Relaxed crystal structures

Rb3GdV2O8 (P-3m1), relaxed in r2SCAN:
{"group": "P-3m1", "cell": {"a": 6.038, "c": 7.862}, "sites": [["Rb", "1a", 0, 0, 0], ["Rb", "2d", "1/3", "2/3", 0.3031], ["Gd", "1b", 0, 0, 0.5], ["V", "2d", "1/3", "2/3", 0.7475], ["O", "2d", "1/3", "2/3", 0.957], ["O", "6i", 0.1771, 0.8229, 0.6722]]}

Rb5GdO4 (Pmmn), relaxed in r2SCAN:
{"group": "Pmmn", "origin": 2, "cell": {"a": 9.014, "b": 8.542, "c": 6.591}, "sites": [["Gd", "2a", 0.25, 0.25, 0.2855], ["Rb", "2b", 0.25, 0.75, 0.3298], ["Rb", "8g", 0.9395, 0.9857, 0.2407], ["O", "4e", 0.25, 0.0318, 0.111], ["O", "4f", 0.0437, 0.25, 0.4645]]}

Rb7GdO5 (P1), relaxed in r2SCAN:
{"group": "P1", "cell": {"a": 8.508, "b": 6.879, "c": 7.093, "alpha": 73.85, "beta": 54.63, "gamma": 88.34}, "sites": [["Gd", "1a", 0.5, 0.5, 0.25], ["Rb", "1a", 0.7208, -0.0068, 0.1481], ["Rb", "1a", 0.2361, 0.0233, 0.6379], ["Rb", "1a", 0.0139, 0.5797, 0.4997], ["Rb", "1a", 0.8939, 0.0739, 0.473], ["Rb", "1a", 0.3801, 0.0174, 0.0124], ["Rb", "1a", 0.0081, 0.5428, 1.0137], ["Rb", "1a", 0.5263, 0.5634, 0.7126], ["O", "1a", 0.7287, 0.7142, 0.8948], ["O", "1a", 0.6142, 0.2869, 0.424], ["O", "1a", 0.299, 0.3358, 0.2229], ["O", "1a", 0.3438, 0.6925, 0.4769], ["O", "1a", 0.0239, -0.1263, 0.1473]]}

Cs7GdO5 (P1), relaxed in r2SCAN:
{"group": "P1", "cell": {"a": 9.068, "b": 7.027, "c": 7.502, "alpha": 73.37, "beta": 55.46, "gamma": 86.13}, "sites": [["Gd", "1a", 0.5, 0.5, 0.25], ["Cs", "1a", 0.7248, 1.0078, 0.1281], ["Cs", "1a", 0.2393, 0.025, 0.6335], ["Cs", "1a", 0.0125, 0.5462, 0.523], ["Cs", "1a", 0.8389, 0.0428, 0.5274], ["Cs", "1a", 0.3374, 0.0023, 0.0611], ["Cs", "1a", -0.0133, 0.5307, 0.0468], ["Cs", "1a", 0.5179, 0.555, 0.716], ["O", "1a", 0.724, 0.6855, 0.9217], ["O", "1a", 0.5934, 0.284, 0.4338], ["O", "1a", 0.3222, 0.3403, 0.2157], ["O", "1a", 0.3455, 0.699, 0.4542], ["O", "1a", -0.0117, 0.8537, 0.1966]]}

K7GdO5 (P1), relaxed in r2SCAN:
{"group": "P1", "cell": {"a": 8.119, "b": 6.724, "c": 6.81, "alpha": 73.92, "beta": 53.57, "gamma": 90.64}, "sites": [["Gd", "1a", 0.5, 0.5, 0.25], ["K", "1a", 0.707, 0.995, 0.155], ["K", "1a", 0.1918, -0.0007, 0.6425], ["K", "1a", 0.0258, 0.6036, 0.4875], ["K", "1a", 0.8951, 0.0809, 0.4539], ["K", "1a", 0.377, 0.0619, -0.0433], ["K", "1a", 0.0189, 0.5389, 0.0236], ["K", "1a", 0.552, 0.5908, 0.6861], ["O", "1a", 0.7494, 0.735, 0.8713], ["O", "1a", 0.6135, 0.2776, 0.4263], ["O", "1a", 0.282, 0.3389, 0.2195], ["O", "1a", 0.3431, 0.6855, 0.4982], ["O", "1a", 0.0099, 0.8725, 0.1482]]}

Cs3Rb4GdO5 (P1), relaxed in r2SCAN:
{"group": "P1", "cell": {"a": 9.052, "b": 6.805, "c": 7.331, "alpha": 72.34, "beta": 54.05, "gamma": 83.83}, "sites": [["Gd", "1a", 0.5, 0.5, 0.25], ["Rb", "1a", 0.7132, -0.0003, 0.1374], ["Rb", "1a", 0.245, 0.0334, 0.6369], ["Cs", "1a", 0.011, 0.5492, 0.4854], ["Rb", "1a", 0.8449, 0.047, 0.4997], ["Rb", "1a", 0.3479, 0.0013, 0.0564], ["Cs", "1a", 0.0008, 0.5362, -0.0045], ["Cs", "1a", 0.5144, 0.5685, 0.7148], ["O", "1a", 0.7158, 0.7108, 0.9119], ["O", "1a", 0.5931, 0.2697, 0.4405], ["O", "1a", 0.3381, 0.3349, 0.2014], ["O", "1a", 0.3219, 0.6961, 0.4666], ["O", "1a", 0.0131, 0.8738, 0.1434]]}

Sr2GdAlO5 (Fmmm), relaxed in r2SCAN:
{"group": "Fmmm", "cell": {"a": 9.396, "b": 9.515, "c": 10.946}, "sites": [["Gd", "8g", 0.1802, 0, 0], ["Sr", "8h", 0, 0.3256, 0], ["Sr", "8f", 0.25, 0.25, 0.25], ["Al", "8i", 0, 0, 0.2521], ["O", "8e", 0.25, 0.25, 0], ["O", "16n", 0.1467, 0, 0.353], ["O", "16m", 0, 0.1358, 0.1451]]}

Cs3Rb4GdO5 (P1), relaxed in r2SCAN:
{"group": "P1", "cell": {"a": 8.855, "b": 6.905, "c": 7.173, "alpha": 75.39, "beta": 54.57, "gamma": 87.1}, "sites": [["Gd", "1a", 0.5, 0.5, 0.25], ["Rb", "1a", 0.7086, -0.0137, 0.1565], ["Rb", "1a", 0.2357, 0.0387, 0.6345], ["Rb", "1a", 0.027, 0.5882, 0.4849], ["Cs", "1a", 0.8691, 0.0729, 0.4989], ["Cs", "1a", 0.3656, 0.0162, 0.022], ["Cs", "1a", 1.0141, 0.5396, 0.0009], ["Rb", "1a", 0.5275, 0.558, 0.7145], ["O", "1a", 0.7252, 0.6867, 0.8992], ["O", "1a", 0.5923, 0.2789, 0.4355], ["O", "1a", 0.3053, 0.3483, 0.222], ["O", "1a", 0.3511, 0.7054, 0.469], ["O", "1a", 0.0111, 0.8797, 0.1517]]}

Cs3Rb4GdO5 (P1), relaxed in r2SCAN:
{"group": "P1", "cell": {"a": 8.821, "b": 7.06, "c": 7.199, "alpha": 73.98, "beta": 53.93, "gamma": 88.96}, "sites": [["Gd", "1a", 0.5, 0.5, 0.25], ["Cs", "1a", 0.736, 1.0116, 0.1156], ["Rb", "1a", 0.2459, 0.0189, 0.6166], ["Rb", "1a", 0.0273, 0.5822, 0.4824], ["Cs", "1a", 0.8939, 0.0746, 0.4715], ["Cs", "1a", 0.3804, 0.0302, -0.0117], ["Rb", "1a", -0.0014, 0.5524, 0.0037], ["Rb", "1a", 0.5307, 0.5679, 0.7065], ["O", "1a", 0.7384, 0.6925, 0.8883], ["O", "1a", 0.6029, 0.2918, 0.4272], ["O", "1a", 0.3036, 0.3409, 0.2243], ["O", "1a", 0.3494, 0.6908, 0.4724], ["O", "1a", 0.0206, 0.8725, 0.1401]]}
